Relaxed structures from a DFT study of atomic O adsorbed on Ir(111) precovered with 5.0 O per nm²

They can include metastable forms and reference structures, such as a clean host or a free molecule. Learned potentials proposed many of the starting structures, and made any amorphous part.

A slab (Ir150O9), relaxed in rev-vdW-DF2 with the first 100 atoms held:
159
Lattice="13.643 0 0 -6.8215 11.8152 0 0 0 25" pbc="T T F"
Ir 1.364 0.788 6
Ir 4.093 0.788 6
Ir 6.821 0.788 6
Ir 9.55 0.788 6
Ir 12.279 0.788 6
Ir 0 3.151 6
Ir 2.729 3.151 6
Ir 5.457 3.151 6
Ir 8.186 3.151 6
Ir 10.914 3.151 6
Ir -1.364 5.514 6
Ir 1.364 5.514 6
Ir 4.093 5.514 6
Ir 6.822 5.514 6
Ir 9.55 5.514 6
Ir -2.729 7.877 6
Ir 0 7.877 6
Ir 2.729 7.877 6
Ir 5.457 7.877 6
Ir 8.186 7.877 6
Ir -4.093 10.24 6
Ir -1.364 10.24 6
Ir 1.364 10.24 6
Ir 4.093 10.24 6
Ir 6.822 10.24 6
Ir 0 0 8.228
Ir 2.729 0 8.228
Ir 5.457 0 8.228
Ir 8.186 0 8.228
Ir 10.914 0 8.228
Ir -1.364 2.363 8.228
Ir 1.364 2.363 8.228
Ir 4.093 2.363 8.228
Ir 6.822 2.363 8.228
Ir 9.55 2.363 8.228
Ir -2.729 4.726 8.228
Ir 0 4.726 8.228
Ir 2.729 4.726 8.228
Ir 5.457 4.726 8.228
Ir 8.186 4.726 8.228
Ir -4.093 7.089 8.228
Ir -1.364 7.089 8.228
Ir 1.364 7.089 8.228
Ir 4.093 7.089 8.228
Ir 6.821 7.089 8.228
Ir -5.457 9.452 8.228
Ir -2.729 9.452 8.228
Ir 0 9.452 8.228
Ir 2.729 9.452 8.228
Ir 5.457 9.452 8.228
Ir 0 1.575 10.456
Ir 2.729 1.575 10.456
Ir 5.457 1.575 10.456
Ir 8.186 1.575 10.456
Ir 10.914 1.575 10.456
Ir -1.364 3.938 10.456
Ir 1.364 3.938 10.456
Ir 4.093 3.938 10.456
Ir 6.822 3.938 10.456
Ir 9.55 3.938 10.456
Ir -2.729 6.301 10.456
Ir 0 6.301 10.456
Ir 2.729 6.301 10.456
Ir 5.457 6.301 10.456
Ir 8.186 6.301 10.456
Ir -4.093 8.665 10.456
Ir -1.364 8.665 10.456
Ir 1.364 8.665 10.456
Ir 4.093 8.665 10.456
Ir 6.821 8.665 10.456
Ir -5.457 11.027 10.456
Ir -2.729 11.027 10.456
Ir 0 11.027 10.456
Ir 2.729 11.027 10.456
Ir 5.457 11.027 10.456
Ir 1.364 0.788 12.684
Ir 4.093 0.788 12.684
Ir 6.821 0.788 12.684
Ir 9.55 0.788 12.684
Ir 12.279 0.788 12.684
Ir 0 3.151 12.684
Ir 2.729 3.151 12.684
Ir 5.457 3.151 12.684
Ir 8.186 3.151 12.684
Ir 10.914 3.151 12.684
Ir -1.364 5.514 12.684
Ir 1.364 5.514 12.684
Ir 4.093 5.514 12.684
Ir 6.822 5.514 12.684
Ir 9.55 5.514 12.684
Ir -2.729 7.877 12.684
Ir 0 7.877 12.684
Ir 2.729 7.877 12.684
Ir 5.457 7.877 12.684
Ir 8.186 7.877 12.684
Ir -4.093 10.24 12.684
Ir -1.364 10.24 12.684
Ir 1.364 10.24 12.684
Ir 4.093 10.24 12.684
Ir 6.822 10.24 12.684
Ir 5.462 0.011 14.901
Ir 8.186 0 14.922
Ir 10.909 0.004 14.884
Ir 13.627 0.007 14.92
Ir -1.343 2.375 14.941
Ir 1.367 2.367 14.876
Ir 4.077 2.354 14.908
Ir 6.82 2.357 14.877
Ir 9.549 2.357 14.886
Ir 0.004 4.728 14.877
Ir 2.735 4.729 14.922
Ir 5.464 4.716 14.91
Ir 8.179 4.731 14.92
Ir 10.912 4.708 14.919
Ir -4.082 7.079 14.906
Ir -1.36 7.107 14.895
Ir 1.352 7.077 14.909
Ir 4.087 7.104 14.91
Ir 6.821 7.089 14.879
Ir -2.739 9.446 14.895
Ir 5.455 9.442 14.92
Ir -5.46 9.468 14.903
Ir 0.01 9.453 14.902
Ir 2.723 9.456 14.876
Ir -4.077 11.81 14.897
Ir 2.732 1.541 17.119
Ir 5.426 1.57 17.124
Ir 10.923 1.578 17.075
Ir 9.534 3.941 17.107
Ir 4.039 3.957 17.134
Ir 2.718 6.249 17.128
Ir -2.722 6.314 17.099
Ir -0.031 6.32 17.117
Ir 5.463 6.305 17.074
Ir 8.184 6.312 17.119
Ir 1.343 8.638 17.129
Ir -4.099 8.663 17.115
Ir -1.368 8.682 17.11
Ir 6.827 8.66 17.124
Ir -5.445 11.028 17.094
Ir -2.716 11.013 17.114
Ir 5.456 11.015 17.11
Ir 0.048 11.053 17.136
Ir -0.048 1.51 17.212
Ir 8.2 1.51 17.164
Ir -1.448 3.931 17.209
Ir 1.44 3.982 17.164
Ir 6.827 3.998 17.204
Ir 4.149 8.639 17.204
Ir 2.675 11.072 17.169
O 5.383 3.146 18.425
O 8.232 3.09 18.438
O 0.063 3.191 18.384
O 2.688 7.821 18.426
O -1.343 10.255 18.436
O 4.061 10.317 18.434
O 1.41 0.734 18.463
O -1.392 5.585 18.464
O 8.188 7.883 18.455

A slab (Ir150O9), relaxed in rev-vdW-DF2 with the first 100 atoms held:
159
Lattice="13.643 0 0 -6.8215 11.8152 0 0 0 25" pbc="T T F"
Ir 1.364 0.788 6
Ir 4.093 0.788 6
Ir 6.821 0.788 6
Ir 9.55 0.788 6
Ir 12.279 0.788 6
Ir 0 3.151 6
Ir 2.729 3.151 6
Ir 5.457 3.151 6
Ir 8.186 3.151 6
Ir 10.914 3.151 6
Ir -1.364 5.514 6
Ir 1.364 5.514 6
Ir 4.093 5.514 6
Ir 6.822 5.514 6
Ir 9.55 5.514 6
Ir -2.729 7.877 6
Ir 0 7.877 6
Ir 2.729 7.877 6
Ir 5.457 7.877 6
Ir 8.186 7.877 6
Ir -4.093 10.24 6
Ir -1.364 10.24 6
Ir 1.364 10.24 6
Ir 4.093 10.24 6
Ir 6.822 10.24 6
Ir 0 0 8.228
Ir 2.729 0 8.228
Ir 5.457 0 8.228
Ir 8.186 0 8.228
Ir 10.914 0 8.228
Ir -1.364 2.363 8.228
Ir 1.364 2.363 8.228
Ir 4.093 2.363 8.228
Ir 6.822 2.363 8.228
Ir 9.55 2.363 8.228
Ir -2.729 4.726 8.228
Ir 0 4.726 8.228
Ir 2.729 4.726 8.228
Ir 5.457 4.726 8.228
Ir 8.186 4.726 8.228
Ir -4.093 7.089 8.228
Ir -1.364 7.089 8.228
Ir 1.364 7.089 8.228
Ir 4.093 7.089 8.228
Ir 6.821 7.089 8.228
Ir -5.457 9.452 8.228
Ir -2.729 9.452 8.228
Ir 0 9.452 8.228
Ir 2.729 9.452 8.228
Ir 5.457 9.452 8.228
Ir 0 1.575 10.456
Ir 2.729 1.575 10.456
Ir 5.457 1.575 10.456
Ir 8.186 1.575 10.456
Ir 10.914 1.575 10.456
Ir -1.364 3.938 10.456
Ir 1.364 3.938 10.456
Ir 4.093 3.938 10.456
Ir 6.822 3.938 10.456
Ir 9.55 3.938 10.456
Ir -2.729 6.301 10.456
Ir 0 6.301 10.456
Ir 2.729 6.301 10.456
Ir 5.457 6.301 10.456
Ir 8.186 6.301 10.456
Ir -4.093 8.665 10.456
Ir -1.364 8.665 10.456
Ir 1.364 8.665 10.456
Ir 4.093 8.665 10.456
Ir 6.821 8.665 10.456
Ir -5.457 11.027 10.456
Ir -2.729 11.027 10.456
Ir 0 11.027 10.456
Ir 2.729 11.027 10.456
Ir 5.457 11.027 10.456
Ir 1.364 0.788 12.684
Ir 4.093 0.788 12.684
Ir 6.821 0.788 12.684
Ir 9.55 0.788 12.684
Ir 12.279 0.788 12.684
Ir 0 3.151 12.684
Ir 2.729 3.151 12.684
Ir 5.457 3.151 12.684
Ir 8.186 3.151 12.684
Ir 10.914 3.151 12.684
Ir -1.364 5.514 12.684
Ir 1.364 5.514 12.684
Ir 4.093 5.514 12.684
Ir 6.822 5.514 12.684
Ir 9.55 5.514 12.684
Ir -2.729 7.877 12.684
Ir 0 7.877 12.684
Ir 2.729 7.877 12.684
Ir 5.457 7.877 12.684
Ir 8.186 7.877 12.684
Ir -4.093 10.24 12.684
Ir -1.364 10.24 12.684
Ir 1.364 10.24 12.684
Ir 4.093 10.24 12.684
Ir 6.822 10.24 12.684
Ir -0.001 0.002 14.88
Ir 2.744 0.008 14.914
Ir 8.178 0.005 14.916
Ir -1.363 2.381 14.896
Ir 1.353 2.352 14.903
Ir 4.094 2.383 14.91
Ir 6.822 2.368 14.885
Ir 9.561 2.355 14.905
Ir 0.012 4.727 14.903
Ir 2.724 4.732 14.877
Ir 5.452 4.729 14.943
Ir 8.184 4.742 14.907
Ir 10.902 4.719 14.899
Ir -4.078 7.078 14.898
Ir -1.356 7.098 14.899
Ir 1.365 7.088 14.924
Ir 4.086 7.088 14.877
Ir 6.805 7.077 14.902
Ir -2.743 9.444 14.904
Ir 0.003 9.446 14.877
Ir 2.739 9.439 14.909
Ir 8.171 9.444 14.902
Ir 5.47 9.459 14.919
Ir -1.351 11.806 14.906
Ir 4.079 11.804 14.905
Ir 2.722 1.526 17.122
Ir -0.023 1.575 17.114
Ir 5.464 1.575 17.073
Ir 8.199 1.581 17.129
Ir 10.928 1.582 17.116
Ir -1.362 3.949 17.116
Ir 1.34 3.899 17.127
Ir 9.551 3.937 17.119
Ir 6.833 3.951 17.136
Ir -2.703 6.298 17.112
Ir 0.043 6.332 17.137
Ir 8.22 6.3 17.122
Ir -4.095 8.646 17.096
Ir -1.396 8.664 17.123
Ir 4.111 8.696 17.109
Ir -5.407 11.048 17.068
Ir 2.718 11.029 17.098
Ir 5.458 11.043 17.122
Ir -2.764 11.055 17.126
Ir 4.147 3.896 17.208
Ir 2.654 6.327 17.17
Ir 5.495 6.264 17.218
Ir 1.402 8.603 17.153
Ir 6.837 8.76 17.2
Ir 0.011 11.089 17.208
O 2.688 3.084 18.431
O -1.342 5.528 18.438
O 3.988 5.549 18.432
O 5.424 7.917 18.441
O 8.245 7.864 18.45
O -1.437 10.234 18.428
O 1.422 10.182 18.44
O 12.271 0.79 18.456
O 8.191 3.155 18.454

A slab (Ir150O9), relaxed in rev-vdW-DF2 with the first 100 atoms held:
159
Lattice="13.643 0 0 -6.8215 11.8152 0 0 0 25" pbc="T T F"
Ir 1.364 0.788 6
Ir 4.093 0.788 6
Ir 6.821 0.788 6
Ir 9.55 0.788 6
Ir 12.279 0.788 6
Ir 0 3.151 6
Ir 2.729 3.151 6
Ir 5.457 3.151 6
Ir 8.186 3.151 6
Ir 10.914 3.151 6
Ir -1.364 5.514 6
Ir 1.364 5.514 6
Ir 4.093 5.514 6
Ir 6.822 5.514 6
Ir 9.55 5.514 6
Ir -2.729 7.877 6
Ir 0 7.877 6
Ir 2.729 7.877 6
Ir 5.457 7.877 6
Ir 8.186 7.877 6
Ir -4.093 10.24 6
Ir -1.364 10.24 6
Ir 1.364 10.24 6
Ir 4.093 10.24 6
Ir 6.822 10.24 6
Ir 0 0 8.228
Ir 2.729 0 8.228
Ir 5.457 0 8.228
Ir 8.186 0 8.228
Ir 10.914 0 8.228
Ir -1.364 2.363 8.228
Ir 1.364 2.363 8.228
Ir 4.093 2.363 8.228
Ir 6.822 2.363 8.228
Ir 9.55 2.363 8.228
Ir -2.729 4.726 8.228
Ir 0 4.726 8.228
Ir 2.729 4.726 8.228
Ir 5.457 4.726 8.228
Ir 8.186 4.726 8.228
Ir -4.093 7.089 8.228
Ir -1.364 7.089 8.228
Ir 1.364 7.089 8.228
Ir 4.093 7.089 8.228
Ir 6.821 7.089 8.228
Ir -5.457 9.452 8.228
Ir -2.729 9.452 8.228
Ir 0 9.452 8.228
Ir 2.729 9.452 8.228
Ir 5.457 9.452 8.228
Ir 0 1.575 10.456
Ir 2.729 1.575 10.456
Ir 5.457 1.575 10.456
Ir 8.186 1.575 10.456
Ir 10.914 1.575 10.456
Ir -1.364 3.938 10.456
Ir 1.364 3.938 10.456
Ir 4.093 3.938 10.456
Ir 6.822 3.938 10.456
Ir 9.55 3.938 10.456
Ir -2.729 6.301 10.456
Ir 0 6.301 10.456
Ir 2.729 6.301 10.456
Ir 5.457 6.301 10.456
Ir 8.186 6.301 10.456
Ir -4.093 8.665 10.456
Ir -1.364 8.665 10.456
Ir 1.364 8.665 10.456
Ir 4.093 8.665 10.456
Ir 6.821 8.665 10.456
Ir -5.457 11.027 10.456
Ir -2.729 11.027 10.456
Ir 0 11.027 10.456
Ir 2.729 11.027 10.456
Ir 5.457 11.027 10.456
Ir 1.364 0.788 12.684
Ir 4.093 0.788 12.684
Ir 6.821 0.788 12.684
Ir 9.55 0.788 12.684
Ir 12.279 0.788 12.684
Ir 0 3.151 12.684
Ir 2.729 3.151 12.684
Ir 5.457 3.151 12.684
Ir 8.186 3.151 12.684
Ir 10.914 3.151 12.684
Ir -1.364 5.514 12.684
Ir 1.364 5.514 12.684
Ir 4.093 5.514 12.684
Ir 6.822 5.514 12.684
Ir 9.55 5.514 12.684
Ir -2.729 7.877 12.684
Ir 0 7.877 12.684
Ir 2.729 7.877 12.684
Ir 5.457 7.877 12.684
Ir 8.186 7.877 12.684
Ir -4.093 10.24 12.684
Ir -1.364 10.24 12.684
Ir 1.364 10.24 12.684
Ir 4.093 10.24 12.684
Ir 6.822 10.24 12.684
Ir 2.732 0.013 14.902
Ir 8.184 0.013 14.902
Ir 10.905 0.008 14.912
Ir 1.38 2.362 14.906
Ir 4.096 2.369 14.876
Ir 6.806 2.367 14.929
Ir 9.549 2.362 14.873
Ir 12.279 2.359 14.876
Ir -0.003 4.723 14.936
Ir 2.729 4.729 14.88
Ir 5.468 4.728 14.946
Ir 8.194 4.722 14.91
Ir 10.905 4.727 14.923
Ir -4.092 7.094 14.929
Ir -1.37 7.089 14.853
Ir 1.355 7.1 14.917
Ir 4.105 7.076 14.904
Ir 6.828 7.086 14.877
Ir -0.004 9.448 14.887
Ir 2.739 9.449 14.896
Ir 8.172 9.443 14.894
Ir -2.728 9.467 14.919
Ir 5.459 9.454 14.875
Ir -6.809 11.807 14.903
Ir -1.363 11.805 14.922
Ir 0.02 1.527 17.064
Ir 5.462 1.557 17.115
Ir 8.168 1.553 17.107
Ir -1.325 3.902 17.118
Ir 1.315 3.943 17.134
Ir 4.075 3.978 17.146
Ir -2.759 6.325 17.122
Ir 0.029 6.267 17.14
Ir 2.692 6.334 17.064
Ir -4.158 8.638 17.112
Ir -1.357 8.653 17.124
Ir 1.39 8.657 17.117
Ir 4.097 8.675 17.105
Ir 6.79 8.687 17.131
Ir -5.519 11.024 17.138
Ir 0.012 11.002 17.115
Ir 2.768 11.053 17.131
Ir 5.449 11.072 17.061
Ir 10.923 1.515 17.155
Ir 2.672 1.58 17.213
Ir 6.737 3.878 17.206
Ir 9.585 3.956 17.205
Ir 5.384 6.285 17.21
Ir 8.256 6.337 17.156
Ir -2.665 10.973 17.2
O 4.141 0.803 18.445
O 8.163 3.075 18.441
O 11 3.083 18.445
O 6.889 5.551 18.403
O -1.342 7.055 18.42
O -4.161 10.2 18.422
O 1.389 10.24 18.433
O 2.703 3.251 18.453
O 5.434 7.944 18.453
